Relaxed crystal structures

La5NS4 (R-3m), relaxed in r2SCAN:
{"group": "R-3m", "cell": {"a": 4.022, "c": 51.355}, "sites": [["La", "3a", 0, 0, 0], ["La", "6c", 0, 0, 0.1935], ["La", "6c", 0, 0, 0.4023], ["N", "3b", 0, 0, 0.5], ["S", "6c", 0, 0, 0.1037], ["S", "6c", 0, 0, 0.2987]]}

Ti5N3S2 (R-3m), relaxed in r2SCAN:
{"group": "R-3m", "cell": {"a": 3.126, "c": 40.803}, "sites": [["Ti", "3a", 0, 0, 0], ["Ti", "6c", 0, 0, 0.7233], ["Ti", "6c", 0, 0, 0.807], ["N", "3b", 0, 0, 0.5], ["N", "6c", 0, 0, 0.3625], ["S", "6c", 0, 0, 0.0982]]}

Be9N (R-3m), relaxed in r2SCAN:
{"group": "R-3m", "cell": {"a": 2.425, "c": 49.927}, "sites": [["Be", "3a", 0, 0, 0], ["Be", "6c", 0, 0, 0.3695], ["Be", "6c", 0, 0, 0.0718], ["Be", "6c", 0, 0, 0.4415], ["Be", "6c", 0, 0, 0.1503], ["N", "3b", 0, 0, 0.5]]}

Sc2B2N (R-3m), relaxed in r2SCAN:
{"group": "R-3m", "cell": {"a": 3.152, "c": 36.877}, "sites": [["Sc", "3a", 0, 0, 0], ["Sc", "3b", 0, 0, 0.5], ["Sc", "6c", 0, 0, 0.0972], ["B", "6c", 0, 0, 0.3811], ["B", "6c", 0, 0, 0.7137], ["N", "6c", 0, 0, 0.7977]]}

Ca2BeSiS (R-3m), relaxed in r2SCAN:
{"group": "R-3m", "cell": {"a": 3.978, "c": 45.115}, "sites": [["Ca", "3a", 0, 0, 0], ["Ca", "3b", 0, 0, 0.5], ["Ca", "6c", 0, 0, 0.0932], ["Si", "6c", 0, 0, 0.3797], ["Be", "6c", 0, 0, 0.713], ["S", "6c", 0, 0, 0.7966]]}

Li5TiB4 (R-3m), relaxed in r2SCAN:
{"group": "R-3m", "cell": {"a": 3.031, "c": 50.581}, "sites": [["Ti", "3a", 0, 0, 0], ["Li", "3b", 0, 0, 0.5], ["Li", "6c", 0, 0, 0.0608], ["B", "6c", 0, 0, 0.3644], ["B", "6c", 0, 0, 0.6977], ["Li", "6c", 0, 0, 0.7834]]}

NaCa3Be2Si2S2 (R-3m), relaxed in r2SCAN:
{"group": "R-3m", "cell": {"a": 3.926, "c": 46.621}, "sites": [["Na", "3a", 0, 0, 0], ["Ca", "3b", 0, 0, 0.5], ["Ca", "6c", 0, 0, 0.0948], ["Si", "6c", 0, 0, 0.382], ["Be", "6c", 0, 0, 0.7141], ["S", "6c", 0, 0, 0.7974]]}

Li4TiAlB4 (R-3m), relaxed in r2SCAN:
{"group": "R-3m", "cell": {"a": 3.011, "c": 49.163}, "sites": [["Ti", "3a", 0, 0, 0], ["Al", "3b", 0, 0, 0.5], ["Li", "6c", 0, 0, 0.0628], ["B", "6c", 0, 0, 0.3653], ["B", "6c", 0, 0, 0.6987], ["Li", "6c", 0, 0, 0.7872]]}

Li5AlB4 (R-3m), relaxed in r2SCAN:
{"group": "R-3m", "cell": {"a": 3.007, "c": 50.916}, "sites": [["Al", "3a", 0, 0, 0], ["Li", "3b", 0, 0, 0.5], ["Li", "6c", 0, 0, 0.0613], ["B", "6c", 0, 0, 0.3642], ["B", "6c", 0, 0, 0.6975], ["Li", "6c", 0, 0, 0.7832]]}

Li5VB4 (R-3m), relaxed in r2SCAN:
{"group": "R-3m", "cell": {"a": 2.967, "c": 50.947}, "sites": [["V", "3a", 0, 0, 0], ["Li", "3b", 0, 0, 0.5], ["Li", "6c", 0, 0, 0.0608], ["B", "6c", 0, 0, 0.3633], ["B", "6c", 0, 0, 0.6966], ["Li", "6c", 0, 0, 0.7833]]}
